Relaxed structures from a DFT study of these cases:
- bulk polar (Pca21) Hf0.5Zr0.5O2; ordered alloy, stress-free
- bulk bcc Mo; stress-free
- a shorted capacitor of polar (Pca21) Hf0.5Zr0.5O2 (001) between Mo(110) electrodes; 10 cation planes thick, ordered alloy, bcc Mo strained to fit the film, abrupt single-domain model

They can include metastable forms, forms that only their symmetry keeps from distorting, and reference structures, such as a clean host or a free molecule. Many lattices were held, and may come from another functional. Learned potentials proposed many of the starting structures, and made any amorphous part.

A periodic stack of film and electrode (30 Hf, 55 Mo, 120 O and 30 Zr atoms), relaxed in r2SCAN+rVV10 with its third lattice vector free:
235
Lattice="5.2453 0 0 0.0046 15.1053 0 1.4487 2.6289 36.7125" pbc="T T T"
Hf 5.128 4.998 0.026
O 0.799 1.585 0.562
O 3.414 5.986 0.617
O 3.408 11.029 0.634
O 0.781 11.623 0.721
O 3.48 0.971 0.752
O 0.841 6.589 0.799
O 1.438 3.954 1.071
O 4.031 8.585 1.124
O 1.391 9.07 1.141
O 4.071 3.605 1.18
O 4.031 13.619 1.156
O 1.389 14.111 1.156
Hf 0.188 2.573 2.404
Zr 2.774 5.003 2.428
Zr 2.796 10.043 2.423
Hf 0.187 12.688 2.443
Hf 0.183 7.685 2.46
Zr 2.817 15.011 2.475
O 1.941 1.63 3.121
O 4.576 0.935 3.201
O 4.542 5.991 3.157
O 1.922 6.676 3.201
O 4.565 11.017 3.18
O 1.944 11.723 3.172
O 1.191 3.978 3.643
O 3.839 3.622 3.68
O 3.857 8.659 3.689
O 1.225 9.045 3.701
O 3.883 13.666 3.716
O 1.233 14.062 3.713
Hf 5.086 4.966 4.947
Zr 2.475 2.617 4.956
Zr 2.472 7.665 4.99
Hf 5.089 10.005 4.977
Zr 2.473 12.688 5.001
Hf 5.101 15.029 4.993
O 3.33 0.906 5.662
O 0.709 1.623 5.685
O 3.342 5.95 5.666
O 0.701 6.659 5.693
O 3.338 10.981 5.684
O 0.705 11.695 5.705
O 4.05 3.597 6.219
O 1.407 3.996 6.202
O 4.048 8.635 6.24
O 1.401 9.034 6.241
O 1.404 14.064 6.249
O 4.047 13.666 6.251
Hf 5.431 2.638 7.489
Zr 2.804 4.979 7.495
Hf 5.429 7.667 7.504
Zr 2.804 10.012 7.52
Hf 5.43 12.705 7.518
Zr 2.808 15.053 7.518
O 4.576 0.939 8.209
O 1.944 1.665 8.184
O 4.567 5.975 8.215
O 1.945 6.695 8.187
O 4.57 11.012 8.233
O 1.944 11.728 8.204
O 3.873 3.606 8.755
O 1.228 4.009 8.752
O 3.875 8.642 8.773
O 1.229 9.039 8.774
O 3.878 13.679 8.776
O 1.234 14.076 8.778
Zr 2.468 2.629 10.033
Hf 5.088 4.966 10.025
Zr 2.469 7.657 10.041
Hf 5.093 10.001 10.04
Zr 2.475 12.699 10.048
Hf 5.093 15.041 10.037
O 3.322 0.905 10.706
O 0.698 1.638 10.732
O 3.329 5.942 10.713
O 0.698 6.668 10.741
O 3.337 10.983 10.735
O 0.71 11.695 10.762
O 4.041 3.598 11.292
O 1.396 4.003 11.288
O 4.045 8.635 11.307
O 1.401 9.032 11.303
O 4.048 13.67 11.305
O 1.402 14.068 11.305
Hf 5.429 2.641 12.557
Zr 2.803 4.977 12.564
Hf 5.431 7.669 12.564
Zr 2.804 10.012 12.573
Hf 5.434 12.712 12.57
Zr 2.81 15.056 12.571
O 1.954 1.678 13.223
O 1.952 6.704 13.238
O 4.591 16.032 13.246
O 4.574 5.971 13.26
O 4.568 11.019 13.298
O 1.941 11.72 13.28
O 3.879 3.605 13.822
O 1.233 4.015 13.822
O 3.877 8.646 13.84
O 1.236 9.041 13.836
O 3.882 13.676 13.83
O 1.24 14.074 13.835
Zr 2.46 2.635 15.094
Hf 5.084 4.969 15.088
Zr 2.469 7.65 15.101
Hf 5.102 9.999 15.09
Zr 2.489 12.703 15.11
Hf 5.096 15.045 15.089
O 0.68 1.664 15.747
O 3.309 15.992 15.717
O 3.314 5.932 15.751
O 0.677 6.696 15.765
O 3.373 10.999 15.842
O 0.725 11.677 15.846
O 4.026 3.597 16.353
O 1.382 4.023 16.353
O 4.055 8.646 16.376
O 1.408 9.04 16.379
O 4.058 13.663 16.359
O 1.406 14.069 16.353
Hf 5.436 2.655 17.609
Zr 2.813 4.966 17.635
Hf 5.438 7.655 17.621
Zr 2.821 9.988 17.632
Hf 5.457 12.709 17.623
Zr 2.82 15.088 17.609
O 1.988 1.729 18.19
O 1.981 6.744 18.218
O 4.644 15.989 18.196
O 4.602 5.935 18.25
O 1.968 11.717 18.305
O 4.512 11.092 18.576
O 3.895 3.568 18.887
O 1.243 4.038 18.894
O 3.905 8.643 18.914
O 1.261 9.056 18.935
O 3.941 13.684 18.869
O 1.294 14.06 18.867
Zr 2.591 12.702 20.101
Hf 5.082 15.078 20.091
Zr 2.412 2.659 20.155
Hf 5.037 4.951 20.151
Zr 2.425 7.57 20.154
Hf 5.106 9.912 20.202
O 5.867 1.703 20.63
O 3.209 5.819 20.633
O 3.243 15.958 20.564
O 5.849 6.712 20.734
O 1.088 11.484 20.843
O 1.383 13.967 21.293
O 3.921 8.614 21.417
O 3.864 11.23 21.429
O 3.935 3.536 21.45
O 1.227 4.056 21.465
O 4.026 13.747 21.469
O 1.34 8.952 21.562
Hf 5.468 12.574 22.394
Hf 5.37 2.614 22.639
Zr 2.72 15.148 22.573
Zr 2.766 4.778 22.736
Hf 5.321 7.655 22.704
Zr 2.792 9.901 22.732
O 2.036 1.925 22.893
O 4.615 15.893 22.982
O 4.102 6.17 23.114
O 1.463 6.308 23.476
O 1.662 11.438 23.473
O 1.17 14.003 23.719
Mo 2.036 2.245 25.041
Mo 5.945 10.28 25.108
Mo 4.751 15.907 25.088
Mo 4.355 3.533 25.221
Mo 1.437 4.902 25.198
Mo 4.019 6.266 25.228
Mo 1.319 7.65 25.2
Mo 3.695 8.982 25.217
Mo 3.041 11.775 25.202
Mo 5.283 13.108 25.337
Mo 2.444 14.505 25.34
Mo 5.86 2.821 27.304
Mo 2.979 4.208 27.34
Mo 5.402 5.593 27.348
Mo 2.075 9.712 27.34
Mo 6.311 15.224 27.33
Mo 3.455 16.585 27.31
Mo 2.544 6.954 27.366
Mo 4.955 8.317 27.367
Mo 4.474 11.043 27.353
Mo 1.576 12.398 27.354
Mo 3.955 13.815 27.364
Mo 2.04 2.162 29.497
Mo 4.418 3.521 29.514
Mo 1.562 4.874 29.527
Mo 3.968 6.256 29.537
Mo 6.37 7.646 29.534
Mo 5.872 10.365 29.544
Mo 3.02 11.743 29.534
Mo 5.395 13.119 29.529
Mo 2.504 14.501 29.518
Mo 4.886 15.893 29.501
Mo 3.494 9.006 29.556
Mo 5.838 2.842 31.711
Mo 2.996 4.217 31.725
Mo 5.385 5.541 31.738
Mo 2.504 6.908 31.702
Mo 4.889 8.293 31.733
Mo 3.939 13.801 31.674
Mo 6.363 15.192 31.671
Mo 3.482 16.549 31.667
Mo 2.065 9.732 31.767
Mo 4.429 11.078 31.751
Mo 1.551 12.433 31.757
Mo 4.875 15.772 33.72
Mo 2.135 17.299 33.724
Mo 6.391 7.633 33.816
Mo 3.578 8.955 33.765
Mo 5.346 13.215 33.801
Mo 3.898 6.135 33.911
Mo 3.003 11.931 33.937
Mo 2.444 14.492 33.925
Mo 4.458 3.415 33.953
Mo 1.412 4.738 33.977
Mo 5.848 10.264 33.987
O 2.807 7.585 35.182
O 5.606 6.323 35.309
O 4.844 11.803 35.301
O 2.166 16.078 35.436
O 2.09 10.965 35.52
O 4.767 16.939 35.468
Zr 3.896 10.281 36.619
Hf 6.526 12.63 36.642
Zr 3.877 15.335 36.623
Hf 6.514 17.614 36.601
Zr 4.031 5.165 36.674
